Relaxed structures from a DFT study of interstitial Si at the C core of the basal 90° Shockley partial in SiC (P63mc)

They can include metastable forms and reference structures, such as a clean host or a free molecule. Learned potentials proposed many of the starting structures, and made any amorphous part.

The defect in the perfect supercell (C448Si449, charge -1, net moment 1 μB), relaxed in r2SCAN:
897
Lattice="18.6574 -20.1532 -1.5388 18.6574 20.1532 1.5388 0 0 12.3107" pbc="T T T"
Si 17.746 -17.63 -0.007
C 17.761 -15.736 -0.004
Si 15.985 -15.117 0
Si 21.332 -15.124 0.002
C 15.989 -13.227 0
C 21.326 -13.229 0
Si 14.213 -12.597 0
Si 19.548 -12.6 0
Si 24.883 -12.589 -0.001
C 14.214 -10.702 -0.001
C 19.546 -10.703 0
C 24.878 -10.696 -0.001
Si 10.66 -10.077 -0.001
Si 15.992 -10.08 0
Si 21.323 -10.08 0
Si 26.654 -10.075 -0.002
C 10.663 -8.189 -0.002
C 15.993 -8.191 -0.001
C 21.322 -8.19 -0.001
C 26.651 -8.187 -0.001
Si 7.107 -7.555 -0.002
Si 12.439 -7.558 -0.001
Si 17.769 -7.56 -0.001
Si 23.098 -7.559 -0.001
Si 28.427 -7.557 -0.002
C 7.112 -5.662 -0.003
C 12.444 -5.664 -0.002
C 17.771 -5.665 -0.001
C 23.097 -5.664 -0.001
C 28.423 -5.664 -0.001
Si 5.332 -5.033 -0.001
Si 10.666 -5.039 -0.002
Si 15.995 -5.041 -0.001
Si 21.321 -5.041 -0.001
Si 26.648 -5.04 -0.001
Si 31.975 -5.04 -0.004
C 10.674 -3.151 -0.002
C 15.998 -3.153 -0.001
C 21.321 -3.152 -0.001
C 26.643 -3.151 -0.001
C 31.963 -3.153 -0.006
C 5.346 -3.147 -0.005
Si 3.56 -2.53 -0.012
Si 8.896 -2.518 -0.001
Si 14.222 -2.521 -0.001
Si 19.546 -2.521 -0.001
Si 24.869 -2.52 -0.001
Si 30.19 -2.52 -0.003
C 8.918 -0.622 -0.007
C 14.227 -0.626 -0.001
C 19.546 -0.627 -0.001
C 24.866 -0.625 -0.001
C 30.177 -0.626 -0.004
C 35.432 -0.624 -0.047
Si 16 -0.002 -0.001
Si 21.32 -0.001 -0.001
Si 26.64 -0.001 -0.001
C 18.612 -18.252 1.537
Si 20.433 -17.685 1.529
C 20.432 -15.76 1.536
C 15.096 -15.74 1.54
Si 18.659 -15.125 1.537
C 13.323 -13.227 1.539
C 18.657 -13.231 1.538
C 23.998 -13.211 1.542
Si 16.88 -12.6 1.539
Si 22.214 -12.597 1.539
C 11.549 -10.701 1.538
C 16.88 -10.704 1.538
C 22.212 -10.701 1.538
Si 13.326 -10.078 1.538
Si 18.657 -10.081 1.538
Si 23.989 -10.077 1.538
C 7.997 -8.189 1.536
C 13.328 -8.19 1.538
C 18.657 -8.191 1.538
C 23.986 -8.188 1.538
C 29.315 -8.188 1.537
Si 9.773 -7.557 1.537
Si 15.104 -7.56 1.538
Si 20.434 -7.56 1.538
Si 25.762 -7.558 1.538
C 9.779 -5.663 1.537
C 15.107 -5.665 1.538
C 20.434 -5.665 1.538
C 25.76 -5.663 1.538
C 31.087 -5.664 1.537
Si 8 -5.037 1.538
Si 13.331 -5.041 1.537
Si 18.658 -5.042 1.538
Si 23.984 -5.04 1.538
Si 29.312 -5.039 1.537
C 13.336 -3.152 1.537
C 18.659 -3.153 1.538
C 23.982 -3.152 1.538
C 29.304 -3.151 1.537
C 8.01 -3.15 1.537
Si 6.227 -2.517 1.544
Si 11.56 -2.52 1.537
Si 16.884 -2.521 1.538
Si 22.207 -2.521 1.538
Si 27.53 -2.52 1.538
Si 32.849 -2.522 1.534
C 6.279 -0.617 1.534
C 11.569 -0.624 1.537
C 16.886 -0.627 1.538
C 22.206 -0.626 1.538
C 27.524 -0.625 1.538
C 32.815 -0.628 1.534
Si 8.041 0.004 1.534
Si 13.34 -0.001 1.537
Si 18.66 -0.002 1.538
Si 23.981 -0.001 1.538
Si 29.299 -0.001 1.538
Si 34.585 -0.012 1.527
Si 3.171 0.211 1.491
C 8.027 1.898 1.537
C 13.34 1.888 1.537
C 18.661 1.886 1.537
C 23.983 1.888 1.538
C 29.306 1.888 1.539
C 34.626 1.884 1.538
C 2.747 2.006 1.517
Si 9.797 2.524 1.536
Si 15.113 2.519 1.537
Si 20.436 2.519 1.538
Si 25.759 2.52 1.538
Si 31.084 2.518 1.539
Si 4.513 2.582 1.536
C 9.79 4.419 1.537
C 15.111 4.413 1.537
C 20.436 4.413 1.537
C 25.762 4.414 1.538
C 31.088 4.414 1.539
C 4.48 4.46 1.539
Si 8.014 5.047 1.536
Si 13.335 5.038 1.537
Si 18.66 5.037 1.537
Si 23.986 5.039 1.537
Si 29.314 5.038 1.539
C 8.004 6.935 1.536
C 13.33 6.925 1.537
C 18.658 6.924 1.536
C 23.987 6.926 1.537
C 29.315 6.927 1.538
Si 11.553 7.559 1.537
Si 16.881 7.555 1.536
Si 22.211 7.558 1.536
Si 27.539 7.559 1.538
C 16.878 9.446 1.536
C 11.549 9.452 1.537
C 22.211 9.45 1.535
C 27.541 9.453 1.537
Si 13.326 10.075 1.537
Si 18.655 10.07 1.535
Si 23.987 10.078 1.536
C 13.321 11.962 1.536
C 18.651 11.952 1.532
C 23.988 11.964 1.535
Si 15.099 12.593 1.535
Si 20.428 12.588 1.531
C 15.092 14.486 1.533
C 20.419 14.471 1.522
Si 18.635 15.079 1.514
C 18.606 16.942 1.486
Si 16.851 17.634 1.524
Si 1.77 -0.864 2.612
C 21.305 16.973 3.012
Si 17.744 -17.623 3.088
C 17.761 -15.733 3.081
Si 15.984 -15.115 3.079
Si 21.322 -15.124 3.071
C 15.988 -13.226 3.078
C 21.324 -13.23 3.075
Si 14.212 -12.596 3.077
Si 19.547 -12.6 3.076
Si 24.883 -12.589 3.08
C 14.214 -10.701 3.077
C 19.546 -10.704 3.077
C 24.879 -10.696 3.079
Si 10.66 -10.076 3.076
Si 15.992 -10.08 3.077
Si 21.323 -10.08 3.077
Si 26.655 -10.075 3.077
C 10.662 -8.189 3.076
C 15.993 -8.191 3.077
C 21.322 -8.19 3.077
C 26.651 -8.187 3.077
Si 7.107 -7.555 3.075
Si 12.439 -7.558 3.076
Si 17.769 -7.561 3.077
Si 23.098 -7.559 3.077
Si 28.427 -7.557 3.076
C 7.112 -5.664 3.075
C 12.444 -5.664 3.076
C 17.771 -5.665 3.077
C 23.097 -5.664 3.076
C 28.423 -5.663 3.076
Si 5.332 -5.029 3.072
Si 10.666 -5.039 3.076
Si 15.995 -5.041 3.076
Si 21.321 -5.041 3.077
Si 26.648 -5.04 3.076
Si 31.976 -5.04 3.076
C 10.674 -3.151 3.076
C 15.998 -3.153 3.076
C 21.321 -3.152 3.076
C 26.643 -3.151 3.077
C 31.964 -3.152 3.078
C 5.328 -3.148 3.071
Si 3.495 -2.511 3.064
Si 8.897 -2.519 3.076
Si 14.222 -2.521 3.076
Si 19.546 -2.521 3.076
Si 24.869 -2.52 3.077
Si 30.191 -2.52 3.078
C 8.918 -0.622 3.08
C 14.227 -0.626 3.076
C 19.546 -0.626 3.076
C 24.866 -0.625 3.077
C 30.176 -0.626 3.079
C 35.347 -0.633 3.14
Si 5.482 0.042 3.112
Si 10.685 0.001 3.078
Si 16 -0.002 3.076
Si 21.321 -0.001 3.076
Si 26.641 -0.001 3.077
Si 31.949 -0.004 3.083
Si 37.044 0.049 3.109
C 5.389 1.93 3.083
C 10.682 1.891 3.078
C 16 1.887 3.076
C 21.322 1.887 3.076
C 26.644 1.888 3.077
C 31.966 1.887 3.081
Si 7.151 2.542 3.082
Si 12.454 2.52 3.077
Si 17.774 2.518 3.076
Si 23.097 2.519 3.076
Si 28.421 2.519 3.078
Si 33.746 2.516 3.081
C 7.135 4.434 3.079
C 12.45 4.415 3.076
C 17.773 4.412 3.076
C 23.099 4.414 3.076
C 28.425 4.414 3.078
Si 10.673 5.041 3.077
Si 15.997 5.037 3.076
Si 21.323 5.038 3.076
Si 26.65 5.039 3.077
Si 31.978 5.037 3.078
Si 5.353 5.057 3.081
C 10.667 6.929 3.076
C 15.994 6.924 3.076
C 21.323 6.925 3.075
C 26.651 6.927 3.076
Si 8.89 7.561 3.077
Si 14.217 7.556 3.076
Si 19.546 7.556 3.075
Si 24.875 7.559 3.076
Si 30.204 7.558 3.077
C 14.213 9.449 3.076
C 19.545 9.448 3.074
C 8.885 9.455 3.077
C 24.876 9.452 3.075
Si 10.662 10.077 3.076
Si 15.989 10.072 3.075
Si 21.322 10.075 3.074
Si 26.652 10.078 3.075
C 15.984 11.956 3.074
C 21.321 11.96 3.072
Si 12.435 12.595 3.075
Si 17.761 12.584 3.071
Si 23.1 12.596 3.075
C 17.754 14.468 3.067
C 23.103 14.484 3.074
Si 15.984 15.112 3.072
Si 21.32 15.105 3.052
C 15.966 17.002 3.07
Si 19.408 17.517 3.074
C 18.938 19.321 3.1
C 3.796 -0.591 3.192
C 18.646 -18.254 4.622
Si 20.432 -17.627 4.62
C 15.093 -15.735 4.621
C 20.432 -15.735 4.617
Si 18.654 -15.115 4.619
C 13.322 -13.225 4.617
C 18.656 -13.226 4.617
C 23.993 -13.224 4.616
Si 16.879 -12.597 4.617
Si 22.213 -12.599 4.615
C 11.548 -10.7 4.615
C 16.88 -10.702 4.616
C 22.211 -10.703 4.615
Si 13.326 -10.078 4.616
Si 18.658 -10.081 4.616
Si 23.988 -10.077 4.616
C 7.997 -8.188 4.615
C 13.328 -8.19 4.615
C 18.657 -8.191 4.615
C 23.985 -8.189 4.616
C 29.315 -8.189 4.615
Si 9.773 -7.556 4.615
Si 15.105 -7.56 4.615
Si 20.434 -7.56 4.615
Si 25.762 -7.558 4.615
C 9.779 -5.663 4.615
C 15.108 -5.665 4.615
C 20.434 -5.665 4.615
C 25.759 -5.663 4.615
C 31.086 -5.665 4.615
Si 8 -5.036 4.612
Si 13.331 -5.041 4.615
Si 18.658 -5.042 4.615
Si 23.984 -5.04 4.615
Si 29.311 -5.04 4.615
C 8.01 -3.15 4.614
C 13.336 -3.152 4.615
C 18.659 -3.153 4.615
C 23.982 -3.152 4.615
C 29.303 -3.151 4.617
Si 6.229 -2.513 4.606
Si 11.56 -2.52 4.616
Si 16.884 -2.521 4.615
Si 22.207 -2.521 4.615
Si 27.53 -2.52 4.616
Si 32.845 -2.523 4.625
C 0.838 -0.614 4.622
C 11.57 -0.625 4.617
C 16.887 -0.627 4.615
C 22.206 -0.626 4.615
C 27.523 -0.625 4.617
C 32.796 -0.628 4.643
Si 8.054 0.003 4.636
Si 13.341 -0.001 4.616
Si 18.66 -0.002 4.615
Si 23.98 -0.001 4.615
Si 29.297 -0.001 4.62
C 2.68 1.913 4.625
C 8.03 1.896 4.621
C 13.341 1.888 4.616
C 18.662 1.886 4.615
C 23.983 1.888 4.615
C 29.305 1.888 4.618
C 34.62 1.893 4.631
Si 4.467 2.532 4.614
Si 9.797 2.524 4.619
Si 15.114 2.519 4.615
Si 20.436 2.519 4.615
Si 25.759 2.52 4.616
Si 31.082 2.519 4.62
C 4.452 4.425 4.612
C 9.79 4.419 4.617
C 15.111 4.413 4.615
C 20.436 4.413 4.615
C 25.761 4.414 4.616
C 31.088 4.415 4.618
Si 8.012 5.046 4.619
Si 13.335 5.038 4.615
Si 18.66 5.037 4.615
Si 23.986 5.039 4.615
Si 29.313 5.039 4.617
C 8.004 6.934 4.618
C 13.33 6.925 4.615
C 18.659 6.924 4.614
C 23.987 6.926 4.615
C 29.315 6.927 4.616
Si 11.554 7.558 4.615
Si 16.882 7.556 4.614
Si 22.21 7.558 4.614
Si 27.539 7.559 4.615
C 16.879 9.448 4.614
C 11.549 9.452 4.615
C 22.211 9.45 4.614
C 27.541 9.453 4.615
Si 13.326 10.075 4.615
Si 18.657 10.073 4.614
Si 23.987 10.077 4.614
C 13.322 11.962 4.614
C 18.653 11.957 4.614
C 23.989 11.961 4.614
Si 15.099 12.593 4.614
Si 20.433 12.595 4.611
C 15.094 14.486 4.613
C 20.429 14.485 4.608
Si 18.631 15.072 4.627
C 18.583 16.918 4.641
Si 16.84 17.621 4.623
C 6.31 -0.617 4.653
Si 34.551 0.003 4.666
Si 2.711 0.054 4.657
Si 5.331 -5.032 6.148
C 23.103 14.488 6.15
Si 19.566 17.632 6.086
Si 17.759 -17.634 6.164
C 17.762 -15.737 6.159
Si 15.986 -15.114 6.158
Si 21.324 -15.118 6.155
C 15.989 -13.225 6.156
C 21.324 -13.227 6.155
Si 14.213 -12.596 6.155
Si 19.546 -12.598 6.156
Si 24.88 -12.595 6.154
C 14.214 -10.701 6.155
C 19.546 -10.703 6.155
C 24.877 -10.7 6.154
Si 10.66 -10.076 6.154
Si 15.992 -10.079 6.155
Si 21.323 -10.08 6.154
Si 26.653 -10.077 6.154
C 10.662 -8.188 6.154
C 15.993 -8.191 6.154
C 21.322 -8.19 6.154
C 26.65 -8.188 6.154
Si 7.107 -7.554 6.152
Si 12.439 -7.558 6.154
Si 17.77 -7.56 6.154
Si 23.098 -7.558 6.154
Si 28.426 -7.558 6.154
C 7.111 -5.66 6.152
C 12.444 -5.664 6.154
C 17.771 -5.665 6.154
C 23.097 -5.664 6.154
C 28.421 -5.664 6.154
Si 10.666 -5.039 6.153
Si 15.995 -5.041 6.154
Si 21.321 -5.041 6.154
Si 26.647 -5.04 6.154
Si 31.972 -5.042 6.156
C 10.675 -3.152 6.155
C 15.998 -3.153 6.154
C 21.321 -3.152 6.154
C 26.642 -3.152 6.154
C 31.959 -3.156 6.16
C 5.342 -3.143 6.152
Si 3.558 -2.524 6.152
Si 8.898 -2.518 6.154
Si 14.223 -2.521 6.154
Si 19.546 -2.521 6.154
Si 24.868 -2.52 6.154
Si 30.187 -2.521 6.159
C 3.572 -0.625 6.176
C 8.929 -0.624 6.17
C 14.229 -0.626 6.154
C 19.546 -0.626 6.154
C 24.864 -0.625 6.154
C 30.169 -0.625 6.165
C 35.501 -0.623 6.164
Si 5.36 0 6.156
Si 10.691 0 6.162
Si 16.001 -0.002 6.154
Si 21.32 -0.001 6.154
Si 26.638 -0.001 6.155
Si 31.939 -0.001 6.173
Si 37.277 0.011 6.181
C 5.346 1.892 6.155
C 10.683 1.89 6.157
C 16.002 1.887 6.154
C 21.322 1.887 6.154
C 26.643 1.888 6.155
C 31.962 1.891 6.163
Si 7.125 2.52 6.154
Si 12.454 2.52 6.156
Si 17.775 2.518 6.154
Si 23.097 2.519 6.154
Si 28.419 2.521 6.156
Si 33.741 2.523 6.166
C 7.118 4.418 6.153
C 12.45 4.415 6.155
C 17.774 4.412 6.154
C 23.099 4.414 6.154
C 28.424 4.415 6.155
Si 5.337 5.04 6.154
Si 10.673 5.04 6.156
Si 15.998 5.037 6.154
Si 21.323 5.038 6.154
Si 26.649 5.039 6.155
Si 31.976 5.039 6.157
C 10.667 6.928 6.155
C 15.995 6.924 6.153
C 21.323 6.925 6.153
C 26.651 6.927 6.154
Si 8.89 7.561 6.156
Si 14.218 7.556 6.154
Si 19.547 7.556 6.153
Si 24.875 7.559 6.154
Si 30.204 7.559 6.155
C 14.213 9.448 6.153
C 19.546 9.448 6.152
C 8.886 9.455 6.155
C 24.876 9.452 6.153
Si 10.662 10.077 6.154
Si 15.989 10.071 6.153
Si 21.322 10.077 6.152
Si 26.652 10.078 6.154
C 15.983 11.955 6.153
C 21.322 11.962 6.151
Si 12.434 12.595 6.153
Si 17.761 12.582 6.159
Si 23.1 12.598 6.151
C 17.749 14.46 6.166
Si 15.98 15.107 6.158
Si 21.323 15.112 6.152
C 15.958 16.994 6.165
C 21.337 16.985 6.171
C 18.653 -18.268 7.7
Si 20.434 -17.639 7.697
C 15.094 -15.736 7.694
C 20.434 -15.741 7.694
Si 18.656 -15.119 7.697
C 13.323 -13.225 7.694
C 18.657 -13.228 7.695
C 23.992 -13.225 7.693
Si 16.88 -12.598 7.695
Si 22.214 -12.597 7.693
C 11.549 -10.7 7.693
C 16.88 -10.702 7.694
C 22.212 -10.701 7.693
Si 13.326 -10.078 7.693
Si 18.658 -10.08 7.694
Si 23.988 -10.077 7.692
C 7.997 -8.187 7.692
C 13.328 -8.19 7.693
C 18.657 -8.191 7.693
C 23.985 -8.188 7.693
C 29.313 -8.19 7.692
Si 9.773 -7.556 7.692
Si 15.105 -7.56 7.693
Si 20.434 -7.56 7.693
Si 25.762 -7.558 7.693
C 9.777 -5.662 7.692
C 15.108 -5.665 7.693
C 20.434 -5.665 7.693
C 25.759 -5.664 7.693
C 31.082 -5.668 7.692
Si 7.999 -5.035 7.691
Si 13.332 -5.041 7.693
Si 18.658 -5.042 7.693
Si 23.984 -5.04 7.693
Si 29.308 -5.041 7.693
C 13.338 -3.153 7.693
C 18.66 -3.153 7.693
C 23.981 -3.152 7.693
C 29.299 -3.153 7.694
C 8.007 -3.147 7.693
Si 6.227 -2.515 7.69
Si 11.562 -2.52 7.693
Si 16.885 -2.521 7.693
Si 22.207 -2.521 7.693
Si 27.527 -2.52 7.694
Si 32.857 -2.522 7.693
C 0.883 -0.623 7.7
C 6.24 -0.621 7.698
C 11.579 -0.626 7.696
C 16.887 -0.627 7.693
C 22.206 -0.626 7.693
C 27.517 -0.625 7.695
C 32.844 -0.625 7.699
Si 2.667 -0.002 7.704
Si 8.018 -0.001 7.695
Si 13.346 -0.002 7.694
Si 18.661 -0.002 7.693
Si 23.98 -0.001 7.693
Si 29.289 0 7.697
Si 34.627 -0.002 7.701
C 2.666 1.889 7.695
C 8.013 1.89 7.694
C 13.343 1.888 7.693
C 18.662 1.886 7.693
C 23.983 1.888 7.693
C 29.301 1.89 7.696
C 34.635 1.891 7.7
Si 4.448 2.517 7.692
Si 9.788 2.519 7.693
Si 15.115 2.519 7.693
Si 20.436 2.519 7.693
Si 25.758 2.52 7.694
Si 31.078 2.523 7.698
C 4.447 4.415 7.692
C 9.783 4.415 7.693
C 15.112 4.413 7.693
C 20.436 4.412 7.693
C 25.761 4.415 7.694
C 31.086 4.418 7.696
Si 8.004 5.038 7.693
Si 13.336 5.038 7.693
Si 18.661 5.037 7.692
Si 23.986 5.039 7.693
Si 29.311 5.04 7.695
C 8.001 6.928 7.693
C 13.331 6.926 7.693
C 18.659 6.924 7.692
C 23.987 6.927 7.692
C 29.315 6.928 7.694
Si 11.554 7.558 7.693
Si 16.882 7.556 7.692
Si 22.21 7.559 7.692
Si 27.539 7.56 7.693
C 16.88 9.448 7.692
C 11.55 9.452 7.693
C 22.211 9.451 7.691
C 27.541 9.453 7.693
Si 13.326 10.075 7.692
Si 18.658 10.071 7.692
Si 23.987 10.079 7.692
C 13.321 11.961 7.692
C 18.655 11.953 7.693
C 23.988 11.965 7.691
Si 15.098 12.592 7.692
Si 20.43 12.595 7.69
C 15.089 14.483 7.694
C 20.427 14.485 7.689
Si 18.649 15.119 7.686
C 18.653 17.005 7.672
Si 16.873 17.629 7.688
Si 17.762 -17.64 9.237
C 17.764 -15.742 9.234
Si 15.987 -15.119 9.234
Si 21.325 -15.116 9.233
C 15.99 -13.228 9.233
C 21.325 -13.226 9.232
Si 14.213 -12.597 9.233
Si 19.547 -12.598 9.233
Si 24.882 -12.59 9.228
C 14.215 -10.702 9.232
C 19.546 -10.702 9.232
C 24.878 -10.697 9.23
Si 10.66 -10.076 9.232
Si 15.992 -10.079 9.233
Si 21.323 -10.079 9.232
Si 26.654 -10.075 9.231
C 10.663 -8.188 9.231
C 15.993 -8.191 9.232
C 21.322 -8.19 9.232
C 26.65 -8.188 9.231
Si 7.107 -7.554 9.23
Si 12.439 -7.558 9.232
Si 17.77 -7.56 9.232
Si 23.098 -7.559 9.232
Si 28.426 -7.558 9.231
C 7.11 -5.66 9.23
C 12.444 -5.664 9.232
C 17.771 -5.665 9.232
C 23.097 -5.664 9.232
C 28.421 -5.664 9.232
Si 5.329 -5.033 9.23
Si 10.666 -5.039 9.231
Si 15.995 -5.042 9.232
Si 21.321 -5.041 9.232
Si 26.646 -5.04 9.232
Si 31.972 -5.042 9.228
C 10.675 -3.151 9.231
C 15.999 -3.153 9.232
C 21.321 -3.152 9.232
C 26.641 -3.152 9.233
C 31.961 -3.155 9.227
C 5.336 -3.145 9.23
Si 3.55 -2.518 9.226
Si 8.898 -2.518 9.23
Si 14.224 -2.521 9.232
Si 19.546 -2.521 9.232
Si 24.867 -2.52 9.232
Si 30.189 -2.52 9.23
C 3.559 -0.622 9.236
C 8.919 -0.624 9.225
C 14.231 -0.626 9.233
C 19.546 -0.626 9.232
C 24.863 -0.625 9.233
C 30.175 -0.625 9.229
C 35.52 -0.626 9.232
Si 5.346 -0.001 9.234
Si 10.686 -0.001 9.228
Si 16.002 -0.002 9.232
Si 21.32 -0.001 9.232
Si 26.637 0 9.233
Si 31.949 -0.001 9.228
C 5.342 1.89 9.232
C 10.681 1.889 9.23
C 16.002 1.886 9.232
C 21.322 1.887 9.232
C 26.642 1.889 9.233
C 31.966 1.891 9.233
Si 7.121 2.519 9.232
Si 12.453 2.519 9.23
Si 17.775 2.518 9.232
Si 23.097 2.519 9.232
Si 28.418 2.521 9.234
Si 33.747 2.523 9.234
C 7.116 4.416 9.232
C 12.449 4.414 9.231
C 17.774 4.412 9.231
C 23.099 4.413 9.232
C 28.423 4.416 9.233
Si 5.336 5.037 9.232
Si 10.671 5.039 9.23
Si 15.998 5.037 9.231
Si 21.324 5.038 9.231
Si 26.649 5.04 9.232
Si 31.977 5.039 9.234
C 10.667 6.928 9.231
C 15.995 6.924 9.231
C 21.323 6.924 9.231
C 26.65 6.928 9.232
Si 8.889 7.559 9.231
Si 14.218 7.557 9.231
Si 19.547 7.555 9.231
Si 24.874 7.56 9.231
Si 30.204 7.559 9.232
C 14.215 9.45 9.231
C 19.547 9.447 9.23
C 8.885 9.453 9.231
C 24.876 9.453 9.231
Si 10.661 10.076 9.231
Si 15.992 10.074 9.23
Si 21.322 10.077 9.23
Si 26.652 10.079 9.231
C 15.988 11.96 9.23
C 21.322 11.964 9.229
Si 12.432 12.593 9.231
Si 17.766 12.594 9.228
Si 23.098 12.601 9.229
C 17.76 14.486 9.226
C 23.099 14.495 9.228
Si 15.983 15.112 9.229
Si 21.317 15.118 9.225
C 15.976 17 9.228
C 21.32 17.005 9.228
Si 19.535 17.629 9.214
C 6.279 -0.622 10.748
Si 34.591 -0.001 10.748
C 18.654 -18.273 10.782
Si 20.44 -17.631 10.767
C 15.095 -15.74 10.772
C 20.433 -15.735 10.769
Si 18.656 -15.116 10.771
C 13.323 -13.227 10.772
C 18.657 -13.226 10.772
C 23.997 -13.214 10.766
Si 16.88 -12.598 10.772
Si 22.214 -12.597 10.771
C 11.549 -10.701 10.771
C 16.88 -10.702 10.771
C 22.212 -10.701 10.771
Si 13.326 -10.078 10.771
Si 18.658 -10.081 10.772
Si 23.988 -10.077 10.77
C 7.997 -8.187 10.769
C 13.328 -8.19 10.771
C 18.658 -8.191 10.771
C 23.986 -8.188 10.77
C 29.314 -8.189 10.77
Si 9.774 -7.557 10.77
Si 15.105 -7.56 10.771
Si 20.434 -7.56 10.771
Si 25.762 -7.558 10.771
C 9.779 -5.663 10.77
C 15.108 -5.665 10.771
C 20.434 -5.665 10.771
C 25.759 -5.664 10.771
C 31.085 -5.666 10.769
Si 8 -5.037 10.77
Si 13.331 -5.041 10.77
Si 18.658 -5.042 10.771
Si 23.984 -5.04 10.771
Si 29.31 -5.04 10.77
C 8.011 -3.15 10.768
C 13.336 -3.152 10.77
C 18.66 -3.153 10.771
C 23.981 -3.152 10.771
C 29.303 -3.152 10.769
Si 6.235 -2.516 10.768
Si 11.56 -2.52 10.77
Si 16.885 -2.521 10.771
Si 22.207 -2.521 10.771
Si 27.529 -2.52 10.77
Si 32.849 -2.522 10.762
C 0.879 -0.632 10.803
C 11.571 -0.625 10.768
C 16.887 -0.627 10.771
C 22.206 -0.626 10.771
C 27.522 -0.625 10.771
C 32.821 -0.626 10.756
Si 2.669 -0.002 10.777
Si 8.037 0.001 10.759
Si 13.342 -0.002 10.77
Si 18.661 -0.002 10.771
Si 23.98 -0.001 10.771
Si 29.296 -0.001 10.77
C 2.672 1.888 10.773
C 8.023 1.892 10.766
C 13.341 1.888 10.769
C 18.662 1.886 10.771
C 23.983 1.888 10.771
C 29.304 1.889 10.771
C 34.632 1.892 10.768
Si 4.456 2.52 10.774
Si 9.793 2.522 10.767
Si 15.114 2.518 10.77
Si 20.436 2.519 10.771
Si 25.758 2.52 10.772
Si 31.082 2.52 10.771
C 4.449 4.419 10.774
C 9.787 4.417 10.769
C 15.111 4.412 10.77
C 20.436 4.412 10.77
C 25.761 4.415 10.771
C 31.087 4.416 10.772
Si 8.009 5.041 10.768
Si 13.335 5.038 10.769
Si 18.66 5.037 10.77
Si 23.986 5.039 10.771
Si 29.312 5.039 10.772
C 8.002 6.931 10.768
C 13.33 6.925 10.769
C 18.659 6.923 10.77
C 23.987 6.927 10.77
C 29.315 6.928 10.771
Si 11.554 7.558 10.77
Si 16.882 7.556 10.77
Si 22.211 7.558 10.769
Si 27.539 7.559 10.771
C 16.88 9.448 10.769
C 11.549 9.452 10.77
C 22.211 9.451 10.768
C 27.541 9.453 10.77
Si 13.326 10.074 10.77
Si 18.658 10.072 10.767
Si 23.987 10.079 10.769
C 13.321 11.961 10.769
C 18.656 11.956 10.765
C 23.988 11.967 10.768
Si 15.098 12.592 10.767
Si 20.431 12.597 10.767
C 15.089 14.484 10.765
C 20.428 14.49 10.764
Si 18.647 15.112 10.763
C 18.646 17.002 10.76
Si 16.866 17.629 10.767
Si 18.65 20.146 10.785
C 3.668 -0.628 12.236
Si 5.416 0.007 12.283
Si 10.685 0 12.306
Si 31.95 -0.003 12.303
Si 37.214 -0.018 12.307
C 5.371 1.904 12.303
C 10.682 1.89 12.307
C 16.001 1.886 12.309
C 21.322 1.887 12.31
C 26.644 1.888 12.31
C 31.965 1.888 12.309
Si 7.14 2.528 12.305
Si 12.453 2.52 12.308
Si 17.774 2.518 12.309
Si 23.097 2.519 12.31
Si 28.421 2.52 12.311
Si 33.745 2.515 12.308
C 7.127 4.424 12.308
C 12.45 4.415 12.308
C 17.773 4.412 12.309
C 23.099 4.413 12.309
C 28.424 4.415 12.311
Si 10.673 5.04 12.308
Si 15.997 5.037 12.309
Si 21.323 5.038 12.309
Si 26.649 5.039 12.31
Si 31.978 5.037 12.311
Si 5.35 5.055 12.305
C 10.667 6.929 12.308
C 15.994 6.924 12.308
C 21.323 6.925 12.308
C 26.651 6.927 12.309
Si 8.89 7.561 12.307
Si 14.217 7.556 12.309
Si 19.547 7.556 12.308
Si 24.875 7.559 12.309
Si 30.205 7.558 12.31
C 14.213 9.448 12.308
C 19.546 9.447 12.307
C 8.885 9.455 12.308
C 24.876 9.453 12.308
Si 10.661 10.077 12.309
Si 15.989 10.071 12.308
Si 21.322 10.075 12.306
Si 26.652 10.078 12.309
C 15.983 11.955 12.306
C 21.322 11.96 12.304
Si 12.434 12.594 12.308
Si 17.76 12.583 12.3
Si 23.098 12.599 12.308
C 17.749 14.466 12.29
C 23.098 14.493 12.308
Si 15.978 15.109 12.301
Si 21.316 15.116 12.306
C 15.962 16.995 12.297
C 21.32 17.005 12.296
Si 19.533 17.62 12.31
